Relaxed structures: In0.1875Al0.125Ga0.6875As0.625P0.375/In0.4375Ga0.5625As on GaAs(001)

Each layer is strained to the substrate's lattice, and an alloy is one quasirandom cell.

A superlattice of the two layers (Al2As41Ga31In15P7), relaxed in r2SCAN:
96
Lattice="7.9917 0 0 0 7.9917 0 0 0 35.0386" pbc="T T T"
Ga 7.988 4.03 0.636
In 3.992 4.02 0.674
Ga 4.036 7.946 0.719
Ga 7.954 7.957 0.682
P 6.005 7.876 2.041
As 1.988 0.009 2.105
As 6.097 4.103 2.139
As 1.894 3.98 2.165
In 6.009 1.924 3.531
Ga 1.978 5.999 3.522
Ga 6.021 6.066 3.549
Ga 1.973 1.989 3.582
As 3.981 5.996 4.923
As 0.024 6.019 4.97
As 0.076 1.99 5.09
As 3.914 1.998 5.059
Al 4.017 4.044 6.409
Ga 7.985 4.043 6.425
Ga 3.918 7.944 6.405
Ga 0.082 7.961 6.427
P 5.996 4.111 7.729
As 6.004 7.896 7.702
As 2.011 4.011 7.841
P 1.992 7.968 7.814
Al 2.017 1.927 9.18
In 5.985 2.03 9.166
Ga 6.02 5.98 9.194
Ga 1.987 6.054 9.206
P 3.996 6.082 10.462
P 3.903 1.877 10.566
P 0.017 5.997 10.574
As 0.096 1.988 10.686
In 3.941 4.014 11.898
Ga 4.01 7.939 11.922
Ga 0.052 4.071 11.992
Ga 7.973 7.907 12.01
P 5.957 7.892 13.277
As 6.051 4.081 13.364
As 2.032 7.954 13.402
As 1.945 4.012 13.528
In 5.966 1.926 14.794
Ga 5.95 6.056 14.76
Ga 2.024 1.955 14.856
Ga 2.027 6.021 14.896
As 7.941 6.038 16.148
As 0.079 1.964 16.267
As 4.033 6.016 16.314
As 3.92 1.978 16.408
Ga 4.003 4.026 17.762
In 7.96 4.04 17.78
Ga 3.995 7.963 17.824
In 7.972 7.955 17.859
As 2.094 4.103 19.248
As 5.874 3.994 19.322
As 2.091 7.892 19.326
As 5.883 0.009 19.38
In 2.038 2.029 20.794
Ga 5.926 2.023 20.775
Ga 2.052 5.97 20.783
Ga 5.936 5.978 20.756
As 7.981 5.915 22.109
As 7.87 2.095 22.225
As 4.004 5.989 22.25
As 4.097 1.997 22.362
Ga 4.023 4.029 23.698
Ga 7.939 4.043 23.677
Ga 4.036 7.954 23.706
In 7.951 7.964 23.709
As 1.997 4.002 25.032
As 2.109 0.005 25.145
As 5.968 4.101 25.158
As 5.88 7.893 25.27
In 2.085 2.039 26.73
In 5.927 2.035 26.736
In 2.07 5.964 26.727
Ga 5.926 5.963 26.729
As 7.889 5.967 28.113
As 0.012 2.024 28.235
As 4.105 5.963 28.369
As 4.008 2.022 28.494
In 7.952 7.952 29.744
In 7.957 4.037 29.827
Ga 4.047 7.953 29.824
Ga 4.04 4.03 29.885
As 2.066 7.887 31.224
As 2.08 4.102 31.317
As 5.921 3.994 31.44
As 5.941 7.988 31.369
In 2.003 1.962 32.778
Ga 5.985 1.968 32.819
Ga 2.014 6.035 32.773
Ga 5.986 6.017 32.812
As 0.02 6.011 34.214
As 3.983 6.093 34.192
As 4.085 1.881 34.299
As 7.904 1.984 34.325
